Relaxed structures: F-43m ZnS(110) on P42/mnm MgF2(110)

3 cells of ZnS(110) on 3 of MgF2(110), with [1-1-2] along [1-10]; the film is strained by −1.4% and −2.4% in the plane and +1.6% along its normal. The learned potential PET-MAD placed the film on the substrate, for up to three pairs of terminations. DFT then relaxed up to 6 Å on each side of the interface, with the rest of the substrate held and the rest of the film rigid, and the same atoms of each slab alone.

The interface (72 F, 36 Mg, 30 S and 30 Zn atoms), relaxed in r2SCAN+rVV10:
168
Lattice="0 6.4861 0 -9.08 0 0 0 0 51.84" pbc="T T F"
F -6.056 0.006 6.801
F -3.029 0.006 6.801
F -0.003 0.006 6.801
Mg -7.568 0.001 7.951
Mg -4.542 0.001 7.951
Mg -1.515 0.001 7.951
F -7.565 2.018 7.999
F -4.538 2.018 7.999
F -1.512 2.018 7.999
F -7.565 4.469 7.988
F -4.538 4.469 7.988
F -1.511 4.469 7.988
Mg -9.078 3.244 8.206
Mg -6.052 3.244 8.206
Mg -3.025 3.244 8.206
F -6.055 6.482 9.357
F -3.029 6.482 9.357
F -0.002 6.482 9.357
F -6.053 3.248 10.114
F -3.027 3.248 10.114
F 0 3.248 10.114
Mg -6.053 0 11.33
Mg -3.026 0 11.33
Mg 0 0 11.33
F -7.566 1.288 11.363
F -4.54 1.288 11.363
F -1.513 1.288 11.363
Mg -7.567 3.245 11.411
Mg -4.54 3.245 11.411
Mg -1.513 3.245 11.411
F -7.566 5.201 11.368
F -4.539 5.201 11.368
F -1.513 5.201 11.368
F -6.053 3.243 12.661
F -3.027 3.243 12.661
F 0 3.243 12.661
F -6.053 0 13.345
F -3.027 0 13.345
F 0 0 13.345
Mg -7.567 0 14.624
Mg -4.54 0 14.624
Mg -1.513 0 14.624
F -7.567 1.963 14.624
F -4.54 1.963 14.624
F -1.513 1.963 14.624
Mg -6.053 3.243 14.624
Mg -3.027 3.243 14.624
Mg 0 3.243 14.624
F -7.567 4.523 14.624
F -4.54 4.523 14.624
F -1.513 4.523 14.624
F -6.053 0 15.904
F -3.027 0 15.904
F 0 0 15.904
F -6.053 3.243 16.588
F -3.027 3.243 16.588
F 0 3.243 16.588
Mg -6.053 0 17.867
Mg -3.027 0 17.867
Mg 0 0 17.867
F -7.567 1.28 17.867
F -4.54 1.28 17.867
F -1.513 1.28 17.867
Mg -7.567 3.243 17.867
Mg -4.54 3.243 17.867
Mg -1.513 3.243 17.867
F -7.567 5.206 17.867
F -4.54 5.206 17.867
F -1.513 5.206 17.867
F -6.053 3.243 19.147
F -3.027 3.243 19.147
F 0 3.243 19.147
F -6.053 0 19.831
F -3.027 0 19.831
F 0 0 19.831
Mg -4.552 0.006 21.111
Mg -1.516 0.002 21.089
F -7.561 1.955 21.119
F -4.539 1.967 21.121
F -1.515 1.962 21.114
Mg -9.076 3.24 21.132
Mg -3.026 3.248 21.14
F -7.555 4.521 21.126
F -4.545 4.529 21.141
F -1.515 4.527 21.12
Mg -7.554 6.481 21.115
Mg -6.053 3.238 21.16
F -6.046 0.025 22.428
F -3.035 0.03 22.38
F -0.003 6.454 22.368
F -9.064 3.213 23.087
F -3.025 3.252 23.116
F -6.042 3.211 23.161
Mg -3.043 0.077 24.303
F -7.502 5.233 24.286
Mg 0 6.369 24.286
Mg -6.078 0.011 24.438
F -4.609 1.241 24.42
F -1.413 1.21 24.366
Mg -1.472 3.228 24.449
F -1.636 5.242 24.406
F -7.636 1.254 24.504
Mg -4.518 3.234 24.473
Mg -7.564 3.251 24.496
F -4.513 5.236 24.494
F -9.067 3.756 25.546
F -2.986 2.7 25.573
F -6.021 3.312 25.771
S -6.517 6.353 27.273
S -0.449 1.854 27.494
S -3.398 4.56 27.546
Zn -5.641 4.275 27.652
Zn -2.595 2.475 27.787
Zn -8.639 6.388 28.038
Zn -5.787 0.892 29.289
S -3.506 1.092 29.426
Zn -8.828 2.928 29.397
S -6.527 3.085 29.397
Zn -2.789 5.395 29.544
S -0.485 5.118 29.599
S -6.486 6.364 31.309
Zn -2.782 2.042 31.408
S -0.473 1.984 31.4
Zn -5.824 4.144 31.359
S -3.521 4.225 31.403
Zn -8.778 6.306 31.432
Zn -5.8 0.914 33.311
S -3.501 0.938 33.312
Zn -8.827 3.076 33.311
S -6.527 3.1 33.312
Zn -2.774 5.238 33.311
S -0.474 5.262 33.312
Zn -2.774 1.995 35.24
S -0.474 2.019 35.24
Zn -5.8 4.157 35.24
S -3.501 4.181 35.24
Zn -8.827 6.319 35.24
S -6.527 6.343 35.24
Zn -5.8 0.914 37.168
S -3.501 0.938 37.168
Zn -8.827 3.076 37.168
S -6.527 3.1 37.168
Zn -2.774 5.238 37.168
S -0.474 5.262 37.168
Zn -2.774 1.995 39.097
S -0.474 2.019 39.097
Zn -5.8 4.157 39.097
S -3.501 4.181 39.097
Zn -8.827 6.319 39.097
S -6.527 6.343 39.097
Zn -5.792 0.926 40.992
S -3.488 0.956 41.048
Zn -8.819 3.088 40.992
S -6.515 3.118 41.048
Zn -2.765 5.25 40.992
S -0.461 5.28 41.048
S -0.476 2.018 42.918
S -3.503 4.18 42.918
S -6.529 6.342 42.918
Zn -2.78 1.986 43.039
Zn -5.807 4.148 43.039
Zn -8.834 6.31 43.039
Zn -5.586 1.231 44.439
Zn -8.613 3.393 44.439
Zn -2.56 5.555 44.439
S -3.444 1.03 45.024
S -6.471 3.192 45.024
S -0.417 5.354 45.024

The strained slab of F-43m ZnS(110) alone (30 S and 30 Zn atoms), relaxed in r2SCAN+rVV10:
60
Lattice="0 6.4861 0 -9.08 0 0 0 0 30.72" pbc="T T F"
S -0.417 2.105 6.539
S -3.445 4.266 6.539
S -6.47 6.43 6.54
Zn -8.611 0.146 7.124
Zn -2.559 2.307 7.124
Zn -5.586 4.469 7.125
Zn -5.805 0.9 8.524
Zn -8.832 3.062 8.525
Zn -2.78 5.223 8.524
S -3.501 0.932 8.648
S -6.529 3.093 8.649
S -0.475 5.256 8.647
S -0.461 2.033 10.519
S -3.489 4.194 10.52
S -6.516 6.356 10.518
Zn -2.765 2.003 10.571
Zn -5.792 4.166 10.57
Zn -8.819 6.327 10.572
Zn -5.8 0.908 12.469
S -3.501 0.931 12.469
Zn -8.827 3.07 12.469
S -6.528 3.093 12.469
Zn -2.774 5.232 12.469
S -0.474 5.255 12.469
Zn -2.774 1.989 14.397
S -0.474 2.012 14.397
Zn -5.8 4.151 14.397
S -3.501 4.174 14.397
Zn -8.827 6.313 14.397
S -6.528 6.336 14.397
Zn -5.8 0.908 16.325
S -3.501 0.931 16.326
Zn -8.827 3.07 16.325
S -6.528 3.093 16.326
Zn -2.774 5.232 16.325
S -0.474 5.255 16.326
Zn -2.774 1.989 18.254
S -0.474 2.012 18.254
Zn -5.8 4.151 18.254
S -3.501 4.174 18.254
Zn -8.827 6.313 18.254
S -6.528 6.336 18.254
Zn -5.792 0.919 20.149
Zn -8.819 3.081 20.149
Zn -2.766 5.243 20.149
S -3.488 0.949 20.205
S -6.515 3.111 20.205
S -0.462 5.273 20.205
S -0.476 2.012 22.075
S -3.503 4.174 22.075
S -6.53 6.336 22.075
Zn -2.78 1.98 22.197
Zn -5.807 4.142 22.197
Zn -8.834 6.304 22.197
Zn -5.587 1.225 23.596
Zn -8.613 3.387 23.596
Zn -2.56 5.549 23.596
S -3.444 1.024 24.181
S -6.471 3.186 24.181
S -0.417 5.348 24.181
